Relaxed structures: Cmcm Hf3AlN(021) on Fm-3m CaO(100)

2 cells of Hf3AlN(021) on 6 of CaO(100), with [100] along [011]; the film is strained by +2.9% and −3.1% in the plane and −0.2% along its normal. The learned potential PET-MAD placed the film on the substrate, for up to three pairs of terminations. DFT then relaxed up to 6 Å on each side of the interface, with the rest of the substrate held and the rest of the film rigid, and the same atoms of each slab alone.

The interface (12 Al, 48 Ca, 36 Hf, 12 N and 48 O atoms), relaxed in r2SCAN+rVV10:
156
Lattice="3.3892 0 0 0 20.3351 0 0 0 46.08" pbc="T T F"
Ca 1.695 1.692 7.058
O 3.389 3.386 7.089
Ca 1.695 5.081 7.058
O 3.389 6.775 7.089
Ca 1.695 8.47 7.058
O 3.389 10.165 7.089
Ca 1.695 11.859 7.058
O 3.389 13.554 7.089
Ca 1.695 15.248 7.058
O 3.389 16.943 7.089
Ca 1.695 18.638 7.058
O 3.389 20.332 7.089
Ca 0.001 -0.001 9.424
O 1.694 1.694 9.434
Ca 0.001 3.388 9.424
O 1.694 5.084 9.434
Ca 0.001 6.777 9.424
O 1.694 8.473 9.434
Ca 0.001 10.167 9.424
O 1.694 11.862 9.434
Ca 0.001 13.556 9.424
O 1.694 15.251 9.434
Ca 0.001 16.945 9.424
O 1.694 18.64 9.434
O 0 0 11.816
Ca 1.695 1.695 11.816
O 0 3.389 11.816
Ca 1.695 5.084 11.816
O 0 6.778 11.816
Ca 1.695 8.473 11.816
O 0 10.168 11.816
Ca 1.695 11.862 11.816
O 0 13.557 11.816
Ca 1.695 15.251 11.816
O 0 16.946 11.816
Ca 1.695 18.64 11.816
Ca 0 0 14.212
O 1.695 1.695 14.212
Ca 0 3.389 14.212
O 1.695 5.084 14.212
Ca 0 6.778 14.212
O 1.695 8.473 14.212
Ca 0 10.168 14.212
O 1.695 11.862 14.212
Ca 0 13.557 14.212
O 1.695 15.251 14.212
Ca 0 16.946 14.212
O 1.695 18.64 14.212
O 0 0 16.609
Ca 1.695 1.695 16.609
O 0 3.389 16.609
Ca 1.695 5.084 16.609
O 0 6.778 16.609
Ca 1.695 8.473 16.609
O 0 10.168 16.609
Ca 1.695 11.862 16.609
O 0 13.557 16.609
Ca 1.695 15.251 16.609
O 0 16.946 16.609
Ca 1.695 18.64 16.609
Ca 0 0 19.005
O 1.695 1.695 19.005
Ca 0 3.389 19.005
O 1.695 5.084 19.005
Ca 0 6.778 19.005
O 1.695 8.473 19.005
Ca 0 10.168 19.005
O 1.695 11.862 19.005
Ca 0 13.557 19.005
O 1.695 15.251 19.005
Ca 0 16.946 19.005
O 1.695 18.64 19.005
Ca 1.589 1.712 21.337
O 3.293 3.403 21.32
Ca 1.844 11.814 21.314
O 0.117 13.608 21.344
Ca 1.621 5.085 21.41
Ca 1.755 8.453 21.365
O 0.119 10.093 21.377
Ca 1.603 18.658 21.427
O 3.287 20.242 21.417
O 0.001 6.842 21.479
Ca 1.78 15.242 21.483
O 3.359 16.965 21.643
O 1.456 1.698 23.517
O 2.036 11.767 23.483
Ca 3.16 3.347 23.746
O 1.523 5.069 23.681
Ca 0.366 13.341 23.686
Ca 3.143 0.263 23.902
Ca 0.345 10.291 23.863
Ca 3.271 6.577 24.056
O 2.128 14.925 24.157
Ca 3.006 17.035 24.23
O 2.121 8.67 24.522
O 1.296 18.765 24.497
N 0.564 13.179 26.013
N 2.719 3.061 26.083
Hf 2.246 14.352 26.236
Hf 2.332 9.085 26.533
Hf 1.051 19.233 26.562
Hf 1.011 4.063 26.731
Al 0.712 16.499 27.047
Al 2.597 6.324 27.054
Hf 2.641 1.423 27.325
Hf 0.707 11.61 27.306
N 0.749 9.477 28.103
N 2.618 19.634 28.098
Hf 0.828 7.453 28.936
Hf 2.525 17.628 28.942
Al 0.885 2.602 29.28
Al 2.467 12.768 29.262
Hf 2.55 4.841 29.544
Hf 2.485 9.95 29.501
Hf 0.807 15.001 29.519
Hf 0.869 20.114 29.517
N 0.845 5.918 30.527
N 2.512 16.068 30.506
Hf 2.526 1.89 31.454
Hf 2.526 7.006 31.52
Hf 0.832 12.057 31.454
Hf 0.831 17.173 31.52
Al 0.83 9.225 31.717
Al 2.524 19.393 31.717
Hf 0.831 4.406 32.153
Hf 2.525 14.574 32.153
N 0.828 2.312 32.895
N 2.523 12.48 32.895
Hf 0.829 0.22 33.629
Hf 2.524 10.387 33.629
Al 2.525 5.569 34.063
Al 0.83 15.736 34.063
Hf 2.523 2.747 34.311
Hf 0.831 7.795 34.262
Hf 0.828 12.914 34.311
Hf 2.526 17.962 34.262
N 2.524 8.875 35.264
N 0.83 19.043 35.264
Hf 0.83 4.844 36.194
Hf 2.524 15.011 36.194
Hf 0.83 9.951 36.34
Hf 2.525 20.118 36.34
Al 0.831 1.989 36.406
Al 2.526 12.157 36.406
Hf 2.526 7.348 36.872
Hf 0.831 17.515 36.872
N 2.522 5.279 37.63
N 0.827 15.447 37.63
Hf 2.522 3.169 38.32
Hf 0.827 13.336 38.32
Hf 0.826 0.617 38.943
Al 0.83 8.473 38.946
Hf 2.52 10.784 38.943
Al 2.524 18.64 38.946
Hf 0.826 5.612 39.032
Hf 2.521 15.779 39.032

The strained slab of Cmcm Hf3AlN(021) alone (12 Al, 36 Hf and 12 N atoms), relaxed in r2SCAN+rVV10:
60
Lattice="3.3892 0 0 0 20.3351 0 0 0 26.88" pbc="T T F"
N 2.542 3.032 6.988
N 0.847 13.2 6.988
Hf 0.847 4.03 7.524
Hf 2.542 14.197 7.524
Hf 2.542 9.141 7.665
Hf 0.847 19.308 7.665
Al 2.542 6.355 7.781
Al 0.847 16.523 7.781
Hf 2.542 1.443 8.223
Hf 0.847 11.61 8.223
N 0.847 9.483 9.04
N 2.542 19.651 9.04
Hf 0.847 7.424 9.818
Hf 2.542 17.591 9.818
Al 0.848 2.614 10.175
Al 2.542 12.781 10.175
Hf 2.542 4.855 10.4
Hf 0.847 15.023 10.4
Hf 2.541 9.944 10.471
Hf 0.847 20.112 10.471
N 0.848 5.908 11.42
N 2.542 16.076 11.42
Hf 2.543 1.893 12.359
Hf 2.542 7.009 12.425
Hf 0.848 12.061 12.359
Hf 0.848 17.177 12.425
Al 0.846 9.228 12.622
Al 2.541 19.396 12.622
Hf 0.848 4.409 13.057
Hf 2.542 14.577 13.057
N 0.845 2.316 13.799
N 2.54 12.483 13.799
Hf 0.846 0.223 14.533
Hf 2.541 10.39 14.533
Al 2.541 5.572 14.967
Al 0.847 15.74 14.967
Hf 2.539 2.75 15.215
Hf 0.848 7.798 15.166
Hf 0.845 12.917 15.215
Hf 2.542 17.965 15.166
N 2.541 8.878 16.168
N 0.846 19.046 16.168
Hf 0.847 4.847 17.099
Hf 2.541 15.014 17.099
Hf 0.847 9.954 17.244
Hf 2.541 20.122 17.244
Al 0.848 1.992 17.31
Al 2.542 12.16 17.31
Hf 2.543 7.351 17.777
Hf 0.848 17.518 17.777
N 2.539 5.282 18.535
N 0.844 15.45 18.535
Hf 2.538 3.172 19.225
Hf 0.844 13.339 19.225
Hf 0.843 0.62 19.848
Hf 2.537 10.788 19.848
Hf 0.843 5.615 19.937
Al 0.846 8.476 19.851
Hf 2.537 15.782 19.937
Al 2.541 18.643 19.851

The interface (12 Al, 48 Ca, 36 Hf, 12 N and 48 O atoms), relaxed in r2SCAN+rVV10:
156
Lattice="3.3892 0 0 0 20.3351 0 0 0 46.08" pbc="T T F"
Ca 1.695 1.692 6.909
O 3.389 3.386 6.94
Ca 1.695 5.081 6.909
O 3.389 6.775 6.94
Ca 1.695 8.47 6.909
O 3.389 10.165 6.94
Ca 1.695 11.859 6.909
O 3.389 13.554 6.94
Ca 1.695 15.248 6.909
O 3.389 16.943 6.94
Ca 1.695 18.638 6.909
O 3.389 20.332 6.94
Ca 0.001 -0.001 9.275
O 1.694 1.694 9.285
Ca 0.001 3.388 9.275
O 1.694 5.084 9.285
Ca 0.001 6.777 9.275
O 1.694 8.473 9.285
Ca 0.001 10.167 9.275
O 1.694 11.862 9.285
Ca 0.001 13.556 9.275
O 1.694 15.251 9.285
Ca 0.001 16.945 9.275
O 1.694 18.64 9.285
O 0 0 11.667
Ca 1.695 1.695 11.667
O 0 3.389 11.667
Ca 1.695 5.084 11.667
O 0 6.778 11.667
Ca 1.695 8.473 11.667
O 0 10.168 11.667
Ca 1.695 11.862 11.667
O 0 13.557 11.667
Ca 1.695 15.251 11.667
O 0 16.946 11.667
Ca 1.695 18.64 11.667
Ca 0 0 14.063
O 1.695 1.695 14.063
Ca 0 3.389 14.063
O 1.695 5.084 14.063
Ca 0 6.778 14.063
O 1.695 8.473 14.063
Ca 0 10.168 14.063
O 1.695 11.862 14.063
Ca 0 13.557 14.063
O 1.695 15.251 14.063
Ca 0 16.946 14.063
O 1.695 18.64 14.063
O 0 0 16.46
Ca 1.695 1.695 16.46
O 0 3.389 16.46
Ca 1.695 5.084 16.46
O 0 6.778 16.46
Ca 1.695 8.473 16.46
O 0 10.168 16.46
Ca 1.695 11.862 16.46
O 0 13.557 16.46
Ca 1.695 15.251 16.46
O 0 16.946 16.46
Ca 1.695 18.64 16.46
Ca 0 0 18.856
O 1.695 1.695 18.856
Ca 0 3.389 18.856
O 1.695 5.084 18.856
Ca 0 6.778 18.856
O 1.695 8.473 18.856
Ca 0 10.168 18.856
O 1.695 11.862 18.856
Ca 0 13.557 18.856
O 1.695 15.251 18.856
Ca 0 16.946 18.856
O 1.695 18.64 18.856
Ca 1.732 5.11 21.228
O 0.049 6.777 21.197
Ca 1.753 8.46 21.21
Ca 1.657 15.277 21.228
O 3.34 16.944 21.197
Ca 1.636 18.628 21.21
O 3.333 0.056 21.286
Ca 1.654 1.692 21.267
O 3.388 3.346 21.311
O 0.056 10.224 21.286
Ca 1.735 11.86 21.267
O 0.001 13.513 21.311
O 1.807 8.441 23.433
O 1.582 18.608 23.433
O 1.785 5.15 23.486
O 1.604 15.318 23.486
Ca 0.1 6.814 23.648
Ca 3.289 16.981 23.648
Ca 0.068 3.623 23.725
Ca 0.156 9.967 23.709
Ca 3.322 13.79 23.725
Ca 3.233 20.134 23.709
O 1.356 1.597 24.115
O 2.032 11.765 24.114
Hf 1.046 1.666 26.135
N 0.779 3.71 26.068
Hf 2.342 11.834 26.135
N 2.608 13.878 26.068
Al 2.497 7.208 26.901
Al 0.891 17.376 26.901
Hf 2.498 4.281 27.112
Hf 0.89 14.449 27.112
Hf 0.775 9.411 27.256
Hf 2.613 19.579 27.256
N 0.913 0.401 28.104
N 2.474 10.569 28.104
Hf 2.589 1.509 29.093
Hf 0.825 6.558 29.087
Hf 0.799 11.677 29.093
Hf 2.562 16.725 29.087
Al 0.858 3.729 29.402
Al 2.53 13.897 29.402
Hf 2.515 9.075 29.813
Hf 0.873 19.242 29.813
N 2.53 6.972 30.524
N 0.857 17.139 30.524
Hf 2.541 4.892 31.286
Hf 0.846 15.059 31.286
Al 2.542 0.074 31.719
Al 0.847 10.241 31.719
Hf 0.848 2.299 31.919
Hf 2.543 12.467 31.919
Hf 0.846 7.412 31.982
Hf 2.541 17.58 31.982
N 2.542 3.386 32.93
N 0.848 13.553 32.93
Hf 0.848 4.472 33.933
Hf 2.543 9.523 33.867
Hf 2.542 14.639 33.933
Hf 0.848 19.691 33.867
Al 2.541 6.691 34.13
Al 0.847 16.858 34.13
Hf 2.543 1.879 34.576
Hf 0.848 12.047 34.576
N 0.845 9.949 35.323
N 2.539 20.117 35.323
Hf 0.847 7.849 36.047
Hf 2.542 18.016 36.047
Al 0.847 3.026 36.492
Al 2.541 13.193 36.492
Hf 2.539 5.247 36.599
Hf 0.844 15.414 36.599
Hf 0.845 0.197 36.774
Hf 2.54 10.364 36.774
N 0.845 6.296 37.621
N 2.539 16.464 37.621
Hf 2.537 2.354 38.615
Hf 0.843 12.522 38.615
Hf 2.54 7.355 38.67
Hf 0.846 17.523 38.67
Al 0.847 9.626 39.026
Al 2.542 19.793 39.026
Hf 0.843 4.812 39.215
Hf 2.537 14.979 39.215

The strained slab of Cmcm Hf3AlN(021) alone (12 Al, 36 Hf and 12 N atoms), relaxed in r2SCAN+rVV10:
60
Lattice="3.3892 0 0 0 20.3351 0 0 0 26.88" pbc="T T F"
N 0.846 3.79 6.867
N 2.541 13.957 6.867
Hf 0.847 1.846 7.386
Hf 2.541 12.014 7.386
Al 2.541 7.335 7.641
Al 0.847 17.502 7.641
Hf 2.541 4.43 7.824
Hf 0.847 14.597 7.824
Hf 0.847 9.501 8.092
Hf 2.541 19.669 8.092
N 0.847 0.421 9.035
N 2.541 10.589 9.035
Hf 0.846 6.647 9.87
Hf 2.541 16.815 9.87
Hf 2.541 1.564 10.018
Hf 0.847 11.731 10.018
Al 0.846 3.785 10.159
Al 2.541 13.953 10.159
Hf 2.541 9.114 10.664
Hf 0.847 19.282 10.664
N 2.541 6.993 11.331
N 0.846 17.16 11.331
Hf 2.541 4.924 12.11
Hf 0.846 15.091 12.11
Al 2.541 0.106 12.544
Al 0.847 10.273 12.544
Hf 0.848 2.331 12.743
Hf 2.542 12.499 12.743
Hf 0.846 7.444 12.806
Hf 2.54 17.612 12.806
N 2.542 3.418 13.754
N 0.847 13.585 13.754
Hf 2.543 9.555 14.691
Hf 0.848 19.723 14.691
Hf 0.848 4.504 14.757
Hf 2.542 14.671 14.757
Al 2.541 6.723 14.954
Al 0.846 16.89 14.954
Hf 2.543 1.911 15.401
Hf 0.848 12.079 15.401
N 0.845 9.981 16.148
N 2.539 20.149 16.148
Hf 0.847 7.881 16.871
Hf 2.541 18.048 16.871
Al 0.847 3.058 17.316
Al 2.541 13.225 17.316
Hf 2.539 5.279 17.423
Hf 0.844 15.446 17.423
Hf 0.845 0.229 17.598
Hf 2.54 10.396 17.598
N 0.844 6.328 18.445
N 2.539 16.496 18.445
Hf 2.537 2.386 19.439
Hf 0.843 12.554 19.439
Hf 2.54 7.387 19.494
Hf 0.845 17.555 19.494
Al 0.847 9.658 19.851
Al 2.542 19.825 19.851
Hf 0.843 4.844 20.04
Hf 2.537 15.011 20.04

The interface (12 Al, 48 Ca, 36 Hf, 12 N and 48 O atoms), relaxed in r2SCAN+rVV10:
156
Lattice="3.3892 0 0 0 20.3351 0 0 0 46.08" pbc="T T F"
Ca 1.695 1.692 6.668
O 3.389 3.386 6.699
Ca 1.695 5.081 6.668
O 3.389 6.775 6.699
Ca 1.695 8.47 6.668
O 3.389 10.165 6.699
Ca 1.695 11.859 6.668
O 3.389 13.554 6.699
Ca 1.695 15.248 6.668
O 3.389 16.943 6.699
Ca 1.695 18.638 6.668
O 3.389 20.332 6.699
Ca 0.001 -0.001 9.034
O 1.694 1.694 9.044
Ca 0.001 3.388 9.034
O 1.694 5.084 9.044
Ca 0.001 6.777 9.034
O 1.694 8.473 9.044
Ca 0.001 10.167 9.034
O 1.694 11.862 9.044
Ca 0.001 13.556 9.034
O 1.694 15.251 9.044
Ca 0.001 16.945 9.034
O 1.694 18.64 9.044
O 0 0 11.426
Ca 1.695 1.695 11.426
O 0 3.389 11.426
Ca 1.695 5.084 11.426
O 0 6.778 11.426
Ca 1.695 8.473 11.426
O 0 10.168 11.426
Ca 1.695 11.862 11.426
O 0 13.557 11.426
Ca 1.695 15.251 11.426
O 0 16.946 11.426
Ca 1.695 18.64 11.426
Ca 0 0 13.823
O 1.695 1.695 13.823
Ca 0 3.389 13.823
O 1.695 5.084 13.823
Ca 0 6.778 13.823
O 1.695 8.473 13.823
Ca 0 10.168 13.823
O 1.695 11.862 13.823
Ca 0 13.557 13.823
O 1.695 15.251 13.823
Ca 0 16.946 13.823
O 1.695 18.64 13.823
O 0 0 16.219
Ca 1.695 1.695 16.219
O 0 3.389 16.219
Ca 1.695 5.084 16.219
O 0 6.778 16.219
Ca 1.695 8.473 16.219
O 0 10.168 16.219
Ca 1.695 11.862 16.219
O 0 13.557 16.219
Ca 1.695 15.251 16.219
O 0 16.946 16.219
Ca 1.695 18.64 16.219
Ca 0 0 18.616
O 1.695 1.695 18.616
Ca 0 3.389 18.616
O 1.695 5.084 18.616
Ca 0 6.778 18.616
O 1.695 8.473 18.616
Ca 0 10.168 18.616
O 1.695 11.862 18.616
Ca 0 13.557 18.616
O 1.695 15.251 18.616
Ca 0 16.946 18.616
O 1.695 18.64 18.616
O 0.037 0.058 21.042
Ca 1.739 1.692 21.012
Ca 1.705 5.108 20.997
O 3.385 6.768 20.961
Ca 1.676 8.452 20.968
O 3.354 10.226 21.042
Ca 1.653 11.859 21.011
Ca 1.686 15.274 20.997
O 0.006 16.936 20.96
Ca 1.715 18.619 20.968
O 0.035 3.34 21.067
O 3.357 13.508 21.067
O 1.67 8.448 23.184
O 1.722 18.614 23.185
O 1.723 5.109 23.271
O 1.669 15.276 23.269
Ca 3.363 6.803 23.432
Ca 0.029 16.968 23.432
Ca 0.065 3.568 23.464
Ca 3.329 9.968 23.452
Ca 3.328 13.734 23.464
Ca 0.063 20.133 23.453
O 2.018 1.696 23.885
O 1.384 11.864 23.882
Hf 2.315 1.648 25.91
Hf 1.093 11.815 25.909
Al 0.911 7.037 26.581
Al 2.501 17.203 26.582
Hf 2.633 9.301 26.842
Hf 0.778 19.468 26.841
Hf 0.817 4.152 26.912
Hf 2.594 14.319 26.913
N 2.474 0.223 27.759
N 0.937 10.391 27.759
Hf 2.567 6.278 28.717
Hf 0.845 16.445 28.718
Hf 0.784 1.291 28.779
Hf 2.627 11.459 28.779
Al 2.509 3.482 29.009
Al 0.903 13.65 29.01
Hf 0.894 8.832 29.41
Hf 2.517 18.999 29.41
N 0.865 6.744 30.162
N 2.546 16.911 30.162
Hf 0.847 4.646 30.917
Hf 2.565 14.813 30.917
Al 2.566 9.989 31.335
Al 0.846 20.157 31.335
Hf 2.554 2.042 31.544
Hf 0.859 12.209 31.544
Hf 2.552 7.155 31.607
Hf 0.857 17.322 31.607
N 0.859 3.128 32.555
N 2.553 13.295 32.555
Hf 0.86 9.265 33.492
Hf 2.554 19.433 33.492
Hf 2.554 4.214 33.558
Hf 0.859 14.381 33.558
Al 0.858 6.433 33.755
Al 2.552 16.601 33.755
Hf 0.859 1.614 34.191
Hf 2.553 11.782 34.191
N 2.55 9.702 34.947
N 0.855 19.869 34.947
Hf 2.553 7.592 35.615
Hf 0.859 17.759 35.615
Al 2.554 2.745 36.142
Al 0.86 12.913 36.142
Hf 0.857 4.978 36.299
Hf 2.551 15.145 36.299
Hf 0.854 10.07 36.386
Hf 2.549 20.238 36.386
N 2.551 6.134 37.239
N 0.856 16.302 37.239
Hf 0.856 7.228 38.203
Hf 2.551 17.395 38.203
Hf 0.862 2.152 38.498
Hf 2.556 12.32 38.498
Al 2.551 9.435 38.648
Al 0.856 19.602 38.648
Hf 2.552 4.71 38.943
Hf 0.857 14.877 38.943
N 2.555 2.768 39.453
N 0.86 12.936 39.453

The strained slab of Cmcm Hf3AlN(021) alone (12 Al, 36 Hf and 12 N atoms), relaxed in r2SCAN+rVV10:
60
Lattice="3.3892 0 0 0 20.3351 0 0 0 26.88" pbc="T T F"
Hf 2.557 1.745 6.839
Hf 0.862 11.913 6.839
Al 0.863 7.137 7.046
Al 2.557 17.305 7.046
Hf 0.862 4.199 7.435
Hf 2.557 9.358 7.431
Hf 2.557 14.366 7.435
Hf 0.863 19.526 7.431
N 2.557 0.265 8.413
N 0.863 10.433 8.413
Hf 2.557 6.342 9.239
Hf 0.863 16.51 9.239
Hf 0.862 1.314 9.473
Al 2.557 3.52 9.541
Hf 2.557 11.482 9.473
Al 0.862 13.688 9.541
Hf 0.863 8.87 10.019
Hf 2.557 19.038 10.019
N 0.862 6.765 10.714
N 2.557 16.933 10.714
Hf 0.862 4.666 11.479
Hf 2.557 14.834 11.479
Al 2.557 10.006 11.951
Al 0.863 20.174 11.951
Hf 2.558 2.062 12.122
Hf 0.863 12.23 12.122
Hf 2.556 7.175 12.185
Hf 0.861 17.343 12.185
N 0.863 3.148 13.133
N 2.557 13.316 13.133
Hf 2.558 4.234 14.136
Hf 0.864 9.286 14.07
Hf 0.863 14.402 14.136
Hf 2.558 19.453 14.07
Al 0.862 6.454 14.333
Al 2.556 16.621 14.333
Hf 0.863 1.635 14.769
Hf 2.557 11.802 14.769
N 2.554 9.722 15.525
N 0.859 19.89 15.525
Hf 2.557 7.612 16.193
Hf 0.863 17.78 16.193
Al 2.558 2.766 16.72
Al 0.864 12.933 16.72
Hf 0.861 4.998 16.877
Hf 2.555 15.166 16.877
Hf 0.858 10.091 16.964
Hf 2.553 20.258 16.964
N 2.554 6.155 17.817
N 0.86 16.323 17.817
Hf 0.86 7.248 18.781
Hf 2.555 17.416 18.781
Hf 0.865 2.173 19.076
Hf 2.56 12.341 19.076
Al 2.555 9.455 19.226
Al 0.86 19.623 19.226
Hf 2.556 4.73 19.521
Hf 0.861 14.898 19.521
N 2.558 2.789 20.031
N 0.864 12.956 20.031
